Relaxed structures: Pm-3n Cr3Si(100) on Pnma Co2Si(100)

5 cells of Cr3Si(100) on 4 of Co2Si(100), with [02-1] along [021]; the film is strained by +3.6% and −1.1% in the plane and −0.4% along its normal. The learned potential PET-MAD placed the film on the substrate, for up to three pairs of terminations. DFT then relaxed up to 6 Å on each side of the interface, with the rest of the substrate held and the rest of the film rigid, and the same atoms of each slab alone.

The interface (Co80Cr90Si70), relaxed in r2SCAN+rVV10:
240
Lattice="7.3186 6.9824 0 -7.3186 6.9824 0 0 0 38.4" pbc="T T F"
Co -2.742 5.004 7.079
Co 0.917 5.004 7.079
Co 4.577 5.004 7.079
Co 0.917 11.986 7.079
Si -2.744 2.738 7.657
Si 0.915 2.738 7.657
Co -6.402 7.441 7.651
Co -2.743 7.441 7.651
Co 0.916 7.441 7.651
Co 4.575 7.441 7.651
Si -2.744 9.72 7.657
Si 0.916 9.72 7.657
Si -4.572 6.22 7.992
Si -0.913 6.22 7.992
Si 2.746 6.22 7.992
Si 6.405 6.22 7.992
Co -0.914 3.953 8.344
Co 2.745 3.953 8.344
Co -0.914 10.935 8.344
Co 2.745 10.935 8.344
Co -0.914 1.607 8.826
Co -4.573 8.589 8.826
Co -0.914 8.589 8.826
Co 2.745 8.589 8.826
Co -2.744 5.461 9.29
Co 0.916 5.461 9.29
Co 4.575 5.461 9.29
Co 0.915 12.443 9.29
Co -2.745 3.063 9.945
Co 0.914 3.063 9.945
Co -2.745 10.045 9.945
Co 0.914 10.045 9.945
Si -6.402 7.739 10.002
Si -2.743 7.739 10.002
Si 0.916 7.739 10.002
Si 4.575 7.739 10.002
Si -0.914 4.227 10.581
Si 2.745 4.227 10.581
Co -4.574 6.537 10.611
Co -0.915 6.537 10.611
Co 2.744 6.537 10.611
Co 6.404 6.537 10.611
Si -0.914 11.209 10.581
Si 2.745 11.209 10.581
Co -0.915 1.944 11.269
Co -4.575 8.927 11.269
Co -0.915 8.927 11.269
Co 2.744 8.927 11.269
Co -2.744 5.034 11.664
Co 0.915 5.034 11.664
Co 4.574 5.034 11.664
Co 0.915 12.017 11.664
Co -6.404 7.435 12.277
Co -2.744 7.435 12.277
Co 0.915 7.435 12.277
Co 4.574 7.435 12.277
Si -2.744 2.753 12.404
Si 0.915 2.753 12.404
Si -2.744 9.735 12.404
Si 0.915 9.735 12.404
Si -4.574 6.244 12.896
Si -0.915 6.244 12.896
Si 2.744 6.244 12.896
Si 6.404 6.244 12.896
Co -0.909 3.959 13.043
Co 2.742 10.914 13.046
Co 2.745 3.968 13.07
Co -0.911 10.915 13.063
Co -4.62 8.536 13.633
Co -0.915 1.514 13.681
Co -0.86 8.502 13.686
Co 2.745 8.47 13.703
Co -2.759 5.448 14.043
Co 0.916 5.511 14.115
Co 4.612 5.499 14.088
Co 0.888 12.454 14.068
Co 0.892 3.081 14.563
Si -2.775 7.767 14.624
Co -2.705 3.072 14.659
Co 0.958 9.999 14.691
Co -2.744 10.069 14.695
Si -6.442 7.788 14.922
Si 4.629 7.753 14.874
Si 0.933 7.7 15.065
Si -0.907 4.311 15.324
Si 2.732 4.333 15.341
Co -4.607 6.578 15.286
Si -0.89 11.226 15.345
Si 2.779 11.242 15.32
Co -1.011 6.583 15.394
Co 2.816 6.559 15.467
Co 6.431 6.565 15.517
Co -4.654 9.052 16.011
Co -0.886 8.923 16.136
Co 2.955 8.976 16.117
Co -0.927 2.073 16.151
Co -2.721 5.067 16.48
Co 0.963 12.038 16.494
Co 4.659 5.092 16.555
Co 0.812 5.564 16.647
Si 0.888 3.296 16.731
Co -2.873 7.459 16.802
Si 1.077 9.746 16.919
Si -2.781 9.891 17.018
Co 4.681 7.406 17.154
Co -6.425 7.649 17.311
Si -4.73 6.27 17.472
Si -2.668 2.655 17.565
Si -1.167 6.251 17.839
Si 2.633 6.502 17.771
Si -0.779 13.046 17.788
Co 2.697 4.233 17.88
Co -0.695 10.751 17.908
Co -0.976 3.948 18.005
Co 2.989 11.074 18.076
Co 0.511 7.781 18.165
Co -4.239 8.745 18.397
Co -1.746 8.517 18.513
Co 2.885 8.581 18.594
Co 0.993 2.684 18.708
Cr -0.9 1.223 19.007
Cr 0.786 5.282 19.156
Cr -3.298 6.647 19.203
Cr 1.296 10.051 19.196
Cr -2.536 10.955 19.244
Cr -6.386 6.506 20.038
Cr -2.717 2.942 20.163
Cr -1.888 5.073 20.228
Cr 3.156 5.665 20.243
Si 5.654 6.11 20.24
Si 1.398 7.514 20.225
Si -0.244 3.311 20.334
Cr 2.445 3.582 20.325
Si -4.527 4.729 20.27
Cr -1.099 7.086 20.325
Cr 3.957 7.782 20.328
Cr -5.609 8.44 20.432
Si -3.051 8.839 20.369
Cr -0.54 9.291 20.361
Cr 0.119 11.44 20.455
Cr -0.869 1.185 21.319
Cr 2.05 9.618 21.321
Cr 0.646 5.38 21.371
Cr -3.766 6.745 21.388
Cr -2.368 10.971 21.408
Cr 0.976 2.915 22.513
Cr -1.223 3.635 22.515
Cr -3.406 4.332 22.478
Si 2.796 4.685 22.506
Si -1.583 6.069 22.509
Cr 4.623 6.428 22.516
Cr 2.462 7.145 22.486
Si -6.01 7.43 22.53
Cr 0.264 7.815 22.498
Cr -1.926 8.517 22.517
Si 4.285 8.894 22.471
Cr -4.154 9.201 22.542
Cr 1.692 12.017 22.505
Cr -0.509 12.72 22.503
Si -0.112 10.259 22.552
Cr -0.862 1.195 23.614
Cr 0.611 5.385 23.62
Cr -3.785 6.776 23.635
Cr 2.101 9.57 23.596
Cr -2.32 10.972 23.647
Cr -2.676 2.944 24.732
Si -0.119 3.287 24.73
Cr 2.437 3.63 24.731
Si -4.51 4.684 24.73
Cr -1.954 5.026 24.731
Cr 3.179 5.737 24.732
Si 5.736 6.08 24.73
Cr -6.345 6.423 24.731
Cr -1.212 7.134 24.732
Si 1.345 7.476 24.73
Cr 3.901 7.819 24.731
Cr -5.603 8.53 24.732
Si -3.046 8.873 24.73
Cr -0.49 9.216 24.731
Cr 0.252 11.323 24.732
Cr -0.852 1.193 25.849
Cr 0.612 5.383 25.849
Cr -3.779 6.779 25.849
Cr 2.076 9.572 25.849
Cr -2.315 10.969 25.849
Cr 0.989 2.942 26.942
Cr -1.228 3.635 26.941
Cr -3.402 4.338 26.942
Si 2.808 4.685 26.937
Si -1.583 6.082 26.937
Cr 4.627 6.428 26.941
Cr 2.452 7.131 26.942
Si -5.974 7.478 26.937
Cr 0.236 7.824 26.941
Cr -1.939 8.528 26.942
Si 4.272 8.875 26.937
Cr -4.155 9.221 26.941
Si -0.119 10.271 26.937
Cr 1.699 12.014 26.941
Cr -0.475 12.717 26.942
Cr -0.852 1.193 28.082
Cr 0.612 5.382 28.082
Cr -3.779 6.779 28.082
Cr 2.076 9.572 28.082
Cr -2.316 10.968 28.082
Cr -2.689 2.92 29.146
Si -0.121 3.289 29.117
Cr 2.449 3.658 29.147
Si -4.512 4.686 29.117
Cr -1.942 5.054 29.147
Cr 3.166 5.713 29.146
Si 5.734 6.082 29.117
Cr -6.333 6.451 29.147
Cr -1.226 7.109 29.146
Si 1.343 7.479 29.117
Cr 3.913 7.847 29.147
Cr -5.617 8.506 29.146
Si -3.048 8.875 29.117
Cr -0.478 9.244 29.147
Cr 0.238 11.299 29.146
Cr -0.85 1.197 30.43
Cr 0.613 5.386 30.43
Cr -3.778 6.783 30.43
Cr 2.077 9.575 30.43
Cr -2.314 10.972 30.43
Cr 1.065 2.925 31.184
Cr -1.306 3.65 31.186
Cr -3.326 4.322 31.184
Cr 4.549 6.443 31.186
Cr 2.529 7.115 31.184
Cr 0.158 7.839 31.186
Cr -1.862 8.511 31.184
Cr -4.233 9.236 31.186
Cr 1.622 12.029 31.186
Cr -0.398 12.701 31.184
Si 2.807 4.686 31.411
Si -1.585 6.083 31.411
Si -5.976 7.479 31.411
Si 4.27 8.875 31.411
Si -0.121 10.272 31.411
